Relaxed structures from a DFT study of SiH2(CH3)2 adsorbed on Co(0001)

They can include metastable forms and reference structures, such as a clean host or a free molecule. Learned potentials proposed many of the starting structures, and made any amorphous part.

A slab (C2Co64H8Si, net moment 103.9 μB), relaxed in rev-vdW-DF2 with the first 32 atoms held:
75
Lattice="9.913 0 0 -4.9565 8.5849 0 0 0 25" pbc="T T F"
Co 0 1.431 6
Co 2.478 1.431 6
Co 4.957 1.431 6
Co 7.435 1.431 6
Co -1.239 3.577 6
Co 1.239 3.577 6
Co 3.717 3.577 6
Co 6.196 3.577 6
Co -2.478 5.723 6
Co 0 5.723 6
Co 2.478 5.723 6
Co 4.957 5.723 6
Co -3.717 7.87 6
Co -1.239 7.87 6
Co 1.239 7.87 6
Co 3.717 7.87 6
Co 1.239 0.715 8.001
Co 3.717 0.715 8.001
Co 6.196 0.715 8.001
Co 8.674 0.715 8.001
Co 0 2.862 8.001
Co 2.478 2.862 8.001
Co 4.957 2.862 8.001
Co 7.435 2.862 8.001
Co -1.239 5.008 8.001
Co 1.239 5.008 8.001
Co 3.717 5.008 8.001
Co 6.196 5.008 8.001
Co -2.478 7.154 8.001
Co 0 7.154 8.001
Co 2.478 7.154 8.001
Co 4.957 7.154 8.001
Co 0.011 1.426 10.043
Co 2.489 1.425 10.041
Co 4.967 1.425 10.041
Co 7.445 1.424 10.04
Co -1.227 3.571 10.039
Co 1.249 3.57 10.043
Co 3.727 3.571 10.041
Co 6.205 3.572 10.04
Co -2.469 5.718 10.041
Co 0.011 5.718 10.039
Co 2.489 5.718 10.042
Co 4.968 5.717 10.044
Co -3.707 7.864 10.041
Co -1.228 7.864 10.041
Co 1.25 7.864 10.042
Co 3.728 7.863 10.042
Co 1.248 0.71 11.983
Co 3.725 0.711 11.985
Co 6.203 0.711 11.985
Co 8.68 0.709 11.982
Co 0.006 2.858 11.989
Co 2.487 2.857 11.983
Co 4.963 2.855 11.981
Co 7.441 2.854 11.974
Co -1.229 5.007 11.974
Co 1.249 5.006 11.981
Co 3.724 5.003 11.984
Co 6.204 5.003 11.989
Co 2.486 7.15 11.985
Co -2.47 7.152 11.981
Co 0.008 7.151 11.984
Co 4.964 7.151 11.984
H -0.669 2.7 14.557
H 6.473 4.29 14.577
H 0.12 4.13 15.271
H -2.591 5.687 15.289
C -0.425 3.203 15.511
C 6.797 4.749 15.529
H 0.254 2.542 16.07
H 5.891 5 16.101
Si -2.001 3.563 16.471
H 7.179 2.283 16.719
H -1.651 4.156 17.8

A slab (C2Co64H8Si, net moment 102.9 μB), relaxed in rev-vdW-DF2 with the first 32 atoms held:
75
Lattice="9.913 0 0 -4.9565 8.5849 0 0 0 25" pbc="T T F"
Co 0 1.431 6
Co 2.478 1.431 6
Co 4.957 1.431 6
Co 7.435 1.431 6
Co -1.239 3.577 6
Co 1.239 3.577 6
Co 3.717 3.577 6
Co 6.196 3.577 6
Co -2.478 5.723 6
Co 0 5.723 6
Co 2.478 5.723 6
Co 4.957 5.723 6
Co -3.717 7.87 6
Co -1.239 7.87 6
Co 1.239 7.87 6
Co 3.717 7.87 6
Co 1.239 0.715 8.001
Co 3.717 0.715 8.001
Co 6.196 0.715 8.001
Co 8.674 0.715 8.001
Co 0 2.862 8.001
Co 2.478 2.862 8.001
Co 4.957 2.862 8.001
Co 7.435 2.862 8.001
Co -1.239 5.008 8.001
Co 1.239 5.008 8.001
Co 3.717 5.008 8.001
Co 6.196 5.008 8.001
Co -2.478 7.154 8.001
Co 0 7.154 8.001
Co 2.478 7.154 8.001
Co 4.957 7.154 8.001
Co 0.003 1.426 10.031
Co 2.486 1.429 10.04
Co 4.96 1.421 10.022
Co 7.437 1.427 10.034
Co -1.234 3.572 10.033
Co 1.241 3.575 10.04
Co 6.201 3.578 10.022
Co -2.474 5.719 10.044
Co 0.002 5.719 10.041
Co 2.49 5.713 10.045
Co 4.953 5.715 10.045
Co -3.715 7.866 10.033
Co -1.239 7.863 10.044
Co 1.245 7.861 10.042
Co 3.716 7.867 10.036
Co 3.724 3.591 10.066
Co 1.234 0.709 11.96
Co 3.726 0.711 11.985
Co 6.2 0.713 11.975
Co 8.671 0.709 11.965
Co 2.472 2.849 11.992
Co 4.97 2.81 11.978
Co -0.007 2.858 11.964
Co 7.427 2.859 11.967
Co -1.239 4.997 11.973
Co 1.226 5.008 11.989
Co 6.2 4.996 11.985
Co -2.473 7.154 11.981
Co -0.007 7.154 11.982
Co 2.472 7.153 12.001
Co 4.968 7.178 11.985
Co 3.721 5.009 12.19
H 2.47 5.699 13.046
H 4.938 5.781 13.007
Si 4.092 3.545 13.938
H 1.746 2.564 14.358
C 2.62 2.888 14.947
H 6.283 4.395 14.858
C 5.358 3.974 15.276
H 2.959 2.029 15.549
H 2.286 3.689 15.629
H 5.61 3.062 15.84
H 4.92 4.7 15.981

A slab (C2Co64H8Si, net moment 103.9 μB), relaxed in rev-vdW-DF2 with the first 32 atoms held:
75
Lattice="9.913 0 0 -4.9565 8.5849 0 0 0 25" pbc="T T F"
Co 0 1.431 6
Co 2.478 1.431 6
Co 4.957 1.431 6
Co 7.435 1.431 6
Co -1.239 3.577 6
Co 1.239 3.577 6
Co 3.717 3.577 6
Co 6.196 3.577 6
Co -2.478 5.723 6
Co 0 5.723 6
Co 2.478 5.723 6
Co 4.957 5.723 6
Co -3.717 7.87 6
Co -1.239 7.87 6
Co 1.239 7.87 6
Co 3.717 7.87 6
Co 1.239 0.715 8.001
Co 3.717 0.715 8.001
Co 6.196 0.715 8.001
Co 8.674 0.715 8.001
Co 0 2.862 8.001
Co 2.478 2.862 8.001
Co 4.957 2.862 8.001
Co 7.435 2.862 8.001
Co -1.239 5.008 8.001
Co 1.239 5.008 8.001
Co 3.717 5.008 8.001
Co 6.196 5.008 8.001
Co -2.478 7.154 8.001
Co 0 7.154 8.001
Co 2.478 7.154 8.001
Co 4.957 7.154 8.001
Co 0.011 1.425 10.042
Co 2.489 1.425 10.042
Co 4.967 1.425 10.04
Co 7.445 1.425 10.04
Co -1.228 3.571 10.041
Co 1.25 3.571 10.041
Co 3.728 3.571 10.041
Co 6.206 3.571 10.041
Co -2.468 5.717 10.04
Co 0.01 5.718 10.041
Co 2.489 5.718 10.042
Co 4.967 5.717 10.04
Co -3.707 7.864 10.041
Co -1.228 7.864 10.041
Co 1.25 7.862 10.044
Co 3.727 7.864 10.041
Co 1.247 0.712 11.984
Co 3.724 0.714 11.981
Co 6.203 0.716 11.978
Co 8.683 0.714 11.98
Co 0.008 2.858 11.985
Co 2.486 2.858 11.985
Co 4.964 2.858 11.984
Co 7.442 2.858 11.984
Co -1.233 5.001 11.981
Co 1.246 5 11.979
Co 3.726 5.001 11.98
Co 6.203 5.003 11.983
Co -2.473 7.15 11.98
Co 0.004 7.149 11.987
Co 2.488 7.15 11.989
Co 4.967 7.15 11.98
H -0.376 6.786 14.547
H 2.778 6.784 14.519
H 2.766 8.425 15.219
H -0.355 8.423 15.253
C -0.336 7.349 15.498
C 2.756 7.352 15.469
H 3.683 7.117 16.011
H -1.251 7.109 16.059
Si 1.22 6.893 16.45
H 1.224 5.421 16.721
H 1.232 7.603 17.767

A slab (C2Co64H8Si, net moment 102.7 μB), relaxed in rev-vdW-DF2 with the first 32 atoms held:
75
Lattice="9.913 0 0 -4.9565 8.5849 0 0 0 25" pbc="T T F"
Co 0 1.431 6
Co 2.478 1.431 6
Co 4.957 1.431 6
Co 7.435 1.431 6
Co -1.239 3.577 6
Co 1.239 3.577 6
Co 3.717 3.577 6
Co 6.196 3.577 6
Co -2.478 5.723 6
Co 0 5.723 6
Co 2.478 5.723 6
Co 4.957 5.723 6
Co -3.717 7.87 6
Co -1.239 7.87 6
Co 1.239 7.87 6
Co 3.717 7.87 6
Co 1.239 0.715 8.001
Co 3.717 0.715 8.001
Co 6.196 0.715 8.001
Co 8.674 0.715 8.001
Co 0 2.862 8.001
Co 2.478 2.862 8.001
Co 4.957 2.862 8.001
Co 7.435 2.862 8.001
Co -1.239 5.008 8.001
Co 1.239 5.008 8.001
Co 3.717 5.008 8.001
Co 6.196 5.008 8.001
Co -2.478 7.154 8.001
Co 0 7.154 8.001
Co 2.478 7.154 8.001
Co 4.957 7.154 8.001
Co 0.012 1.424 10.044
Co 2.475 1.421 10.044
Co 4.963 1.426 10.04
Co 7.439 1.428 10.043
Co -1.235 3.575 10.034
Co 1.247 3.575 10.036
Co 3.717 3.569 10.04
Co 6.201 3.572 10.043
Co -2.478 5.72 10.04
Co 0.006 5.719 10.029
Co 2.486 5.721 10.034
Co 4.962 5.715 10.021
Co -1.232 7.868 10.039
Co 1.245 7.866 10.033
Co 3.721 7.873 10.023
Co -3.717 7.884 10.065
Co 3.735 0.714 11.989
Co 6.201 0.705 11.972
Co 8.673 0.707 11.984
Co -0.006 2.886 11.984
Co 2.489 2.863 12
Co 4.968 2.862 11.98
Co 7.433 2.863 11.98
Co -1.229 5.003 11.961
Co 1.248 5.003 11.964
Co 3.72 5.008 11.973
Co 6.192 5.003 11.984
Co -2.469 7.144 11.988
Co 4.947 7.101 11.981
Co 0.014 7.151 11.963
Co 2.493 7.153 11.968
Co 1.244 0.721 12.187
H 2.487 1.406 13.046
H 0.015 1.494 13.003
Si -4.085 7.845 13.936
H -1.75 6.839 14.362
H 8.598 0.128 14.85
C -2.62 7.179 14.948
C 4.568 8.3 15.271
H -2.969 6.33 15.559
H -2.277 7.982 15.624
H 4.32 7.399 15.856
H 0.055 0.456 15.958

A slab (C2Co64H8Si, net moment 103.9 μB), relaxed in rev-vdW-DF2 with the first 32 atoms held:
75
Lattice="9.913 0 0 -4.9565 8.5849 0 0 0 25" pbc="T T F"
Co 0 1.431 6
Co 2.478 1.431 6
Co 4.957 1.431 6
Co 7.435 1.431 6
Co -1.239 3.577 6
Co 1.239 3.577 6
Co 3.717 3.577 6
Co 6.196 3.577 6
Co -2.478 5.723 6
Co 0 5.723 6
Co 2.478 5.723 6
Co 4.957 5.723 6
Co -3.717 7.87 6
Co -1.239 7.87 6
Co 1.239 7.87 6
Co 3.717 7.87 6
Co 1.239 0.715 8.001
Co 3.717 0.715 8.001
Co 6.196 0.715 8.001
Co 8.674 0.715 8.001
Co 0 2.862 8.001
Co 2.478 2.862 8.001
Co 4.957 2.862 8.001
Co 7.435 2.862 8.001
Co -1.239 5.008 8.001
Co 1.239 5.008 8.001
Co 3.717 5.008 8.001
Co 6.196 5.008 8.001
Co -2.478 7.154 8.001
Co 0 7.154 8.001
Co 2.478 7.154 8.001
Co 4.957 7.154 8.001
Co 0.009 1.425 10.04
Co 2.49 1.426 10.039
Co 4.968 1.425 10.042
Co 7.446 1.424 10.044
Co -1.229 3.571 10.041
Co 1.25 3.571 10.041
Co 3.728 3.571 10.042
Co 6.206 3.57 10.042
Co -2.467 5.718 10.043
Co 0.011 5.717 10.041
Co 2.489 5.717 10.041
Co 4.967 5.716 10.04
Co -3.706 7.863 10.039
Co -1.229 7.863 10.042
Co 1.249 7.864 10.041
Co 3.727 7.865 10.041
Co 1.249 0.715 11.974
Co 3.727 0.713 11.981
Co 6.202 0.711 11.984
Co 8.682 0.71 11.989
Co 0.008 2.86 11.98
Co 2.486 2.858 11.984
Co 4.964 2.858 11.985
Co 7.442 2.859 11.983
Co -1.231 5.002 11.983
Co 1.247 5.003 11.985
Co 3.725 5.003 11.985
Co 6.202 5.001 11.982
Co -2.472 7.15 11.989
Co 0.009 7.15 11.983
Co 2.484 7.148 11.981
Co 4.963 7.147 11.975
H -3.209 6.928 14.706
H 3.954 8.51 14.717
H -0.109 1.442 14.998
H -2.342 8.459 14.991
C 9.332 0.581 15.499
C -2.848 7.617 15.49
H 8.496 0.959 16.106
H -2.1 7.079 16.091
Si -4.285 8.226 16.541
H 4.958 7.059 17.194
H 1.192 0.536 17.621
